Relaxed structures from a DFT study of CH2C(C)O adsorbed on Ru(10-15)

They can include metastable forms and reference structures, such as a clean host or a free molecule. Learned potentials proposed many of the starting structures, and made any amorphous part.

A slab (C3H2ORu80), relaxed in rev-vdW-DF2 with the first 40 atoms held:
86
Lattice="12.5651 0 0 -1.1695 10.7792 0 0 0 22.5" pbc="T T F"
Ru 6.883 0.747 6
Ru 6.591 3.442 6
Ru 6.299 6.136 6
Ru 6.006 8.831 6
Ru 0.308 0.034 6.134
Ru 0.016 2.728 6.134
Ru -0.276 5.423 6.134
Ru -0.569 8.118 6.134
Ru 4.544 1.856 6.804
Ru 4.252 4.551 6.804
Ru 3.96 7.246 6.804
Ru 3.667 9.941 6.804
Ru 10.535 1.143 6.937
Ru 10.242 3.838 6.937
Ru 9.95 6.533 6.937
Ru 9.657 9.227 6.937
Ru 2.498 0.271 7.607
Ru 2.205 2.966 7.607
Ru 1.913 5.661 7.607
Ru 1.621 8.355 7.607
Ru 8.196 2.252 7.741
Ru 7.903 4.947 7.741
Ru 7.611 7.642 7.741
Ru 7.318 10.337 7.741
Ru 0.159 1.381 8.411
Ru -0.134 4.075 8.411
Ru -0.426 6.77 8.411
Ru -0.718 9.465 8.411
Ru 6.149 0.667 8.544
Ru 5.857 3.362 8.544
Ru 5.564 6.057 8.544
Ru 5.272 8.752 8.544
Ru 10.385 2.49 9.214
Ru 10.092 5.185 9.214
Ru 9.8 7.88 9.214
Ru 9.508 10.574 9.214
Ru 3.81 1.777 9.348
Ru 3.518 4.471 9.348
Ru 3.225 7.166 9.348
Ru 2.933 9.861 9.348
Ru 8.342 0.908 10.014
Ru 8.056 3.602 10.007
Ru 7.758 6.296 10.012
Ru 7.45 8.985 9.998
Ru 1.766 0.187 10.117
Ru 1.474 2.887 10.113
Ru 1.185 5.582 10.116
Ru 0.889 8.279 10.116
Ru 5.994 2.021 10.795
Ru 5.702 4.701 10.798
Ru 5.424 7.414 10.807
Ru 5.131 10.092 10.805
Ru 11.677 3.995 10.935
Ru 11.124 9.384 10.944
Ru 11.973 1.286 10.95
Ru 11.39 6.695 10.951
Ru 3.931 0.432 11.645
Ru 3.639 3.127 11.638
Ru 3.351 5.813 11.644
Ru 3.051 8.508 11.642
Ru 9.626 2.407 11.735
Ru 9.333 5.106 11.736
Ru 9.079 7.75 11.738
Ru 8.767 10.548 11.725
Ru 1.587 1.534 12.334
Ru 1.285 4.232 12.323
Ru 0.995 6.921 12.338
Ru 0.715 9.62 12.342
Ru 7.526 0.852 12.474
Ru 7.266 3.515 12.471
Ru 6.948 6.173 12.476
Ru 6.663 8.908 12.601
Ru 12.21 0.004 13.141
Ru 11.9 2.672 13.09
Ru 11.603 5.309 13.094
Ru 11.351 8.037 13.134
Ru 5.311 1.946 13.233
Ru 5.023 4.633 13.237
Ru 4.734 7.328 13.236
C 8.599 9.116 13.183
Ru 4.439 10.029 13.233
C 9.528 9.273 14.315
O 10.192 8.19 14.748
H 10.146 0.504 14.901
C 9.797 10.56 14.902
H 10.427 10.55 15.799

A slab (C3H2ORu80), relaxed in rev-vdW-DF2 with the first 40 atoms held:
86
Lattice="12.5651 0 0 -1.1695 10.7792 0 0 0 22.5" pbc="T T F"
Ru 6.883 0.747 6
Ru 6.591 3.442 6
Ru 6.299 6.136 6
Ru 6.006 8.831 6
Ru 0.308 0.034 6.134
Ru 0.016 2.728 6.134
Ru -0.276 5.423 6.134
Ru -0.569 8.118 6.134
Ru 4.544 1.856 6.804
Ru 4.252 4.551 6.804
Ru 3.96 7.246 6.804
Ru 3.667 9.941 6.804
Ru 10.535 1.143 6.937
Ru 10.242 3.838 6.937
Ru 9.95 6.533 6.937
Ru 9.657 9.227 6.937
Ru 2.498 0.271 7.607
Ru 2.205 2.966 7.607
Ru 1.913 5.661 7.607
Ru 1.621 8.355 7.607
Ru 8.196 2.252 7.741
Ru 7.903 4.947 7.741
Ru 7.611 7.642 7.741
Ru 7.318 10.337 7.741
Ru 0.159 1.381 8.411
Ru -0.134 4.075 8.411
Ru -0.426 6.77 8.411
Ru -0.718 9.465 8.411
Ru 6.149 0.667 8.544
Ru 5.857 3.362 8.544
Ru 5.564 6.057 8.544
Ru 5.272 8.752 8.544
Ru 10.385 2.49 9.214
Ru 10.092 5.185 9.214
Ru 9.8 7.88 9.214
Ru 9.508 10.574 9.214
Ru 3.81 1.777 9.348
Ru 3.518 4.471 9.348
Ru 3.225 7.166 9.348
Ru 2.933 9.861 9.348
Ru 8.35 0.909 10.004
Ru 8.049 3.597 10.018
Ru 7.763 6.3 10.007
Ru 7.475 8.987 10.002
Ru 1.777 0.193 10.12
Ru 1.454 2.885 10.103
Ru 1.192 5.58 10.124
Ru 0.893 8.277 10.116
Ru 5.979 2.009 10.789
Ru 5.688 4.714 10.806
Ru 5.414 7.402 10.797
Ru 5.125 10.103 10.793
Ru 11.966 1.304 10.931
Ru 11.674 3.991 10.932
Ru 11.379 6.687 10.937
Ru 11.088 9.383 10.937
Ru 3.94 0.423 11.648
Ru 3.361 5.828 11.636
Ru 3.668 3.124 11.652
Ru 9.32 5.113 11.738
Ru 9.059 7.806 11.733
Ru 3.038 8.508 11.653
Ru 8.752 10.479 11.735
Ru 9.603 2.399 11.759
Ru 0.991 6.92 12.327
Ru 0.7 9.622 12.327
Ru 1.538 1.453 12.403
Ru 1.233 4.299 12.412
Ru 7.557 0.834 12.471
Ru 7.24 3.509 12.472
Ru 6.971 6.205 12.472
Ru 6.678 8.908 12.461
Ru 11.762 2.639 13.09
Ru 11.583 5.348 13.082
Ru 11.314 8.047 13.083
Ru 11 10.737 13.084
Ru 4.748 7.37 13.228
Ru 4.463 10.003 13.223
Ru 5.376 1.867 13.315
C 2.436 2.984 13.331
Ru 5.089 4.697 13.315
C 3.415 3.073 14.412
O 3.8 4.286 14.793
H 3.376 0.998 14.999
C 3.994 1.9 14.999
H 4.592 2.074 15.902
